Relaxed surfaces of CoPt (P63/mmc)

Miller indices refer to the conventional cell with roughly a = 5.4 Å, c = 12.9 Å. A slab's termination, or an adsorbate's site, needn't be the most stable one. Unless it was free, the lattice is the bulk crystal's, which may come from another functional.

A (0001) slab (12 Co and 12 Pt atoms, net moment 30.1 μB), relaxed in r2SCAN:
24
Lattice="5.3591 0 0 -2.6795 4.6411 0 0 0 24.8243" pbc="T T F"
Pt 0 1.549 7.102
Pt -1.338 3.867 7.102
Pt 1.338 3.867 7.102
Co 2.68 1.547 7.216
Co 0 0 9.154
Co 2.68 0.072 9.169
Co 1.402 2.284 9.169
Co 3.957 2.284 9.169
Co 2.68 1.547 11.17
Pt 0 1.555 11.238
Pt -1.333 3.864 11.238
Pt 1.333 3.864 11.238
Pt 1.347 0.778 13.586
Pt 4.012 0.778 13.586
Pt 2.68 3.086 13.586
Co 0 3.094 13.655
Co 0 0 15.67
Co -1.277 2.357 15.655
Co 1.277 2.357 15.655
Co 0 4.569 15.655
Co 0 3.094 17.608
Pt 1.341 0.774 17.722
Pt 4.018 0.774 17.722
Pt 2.68 3.092 17.722
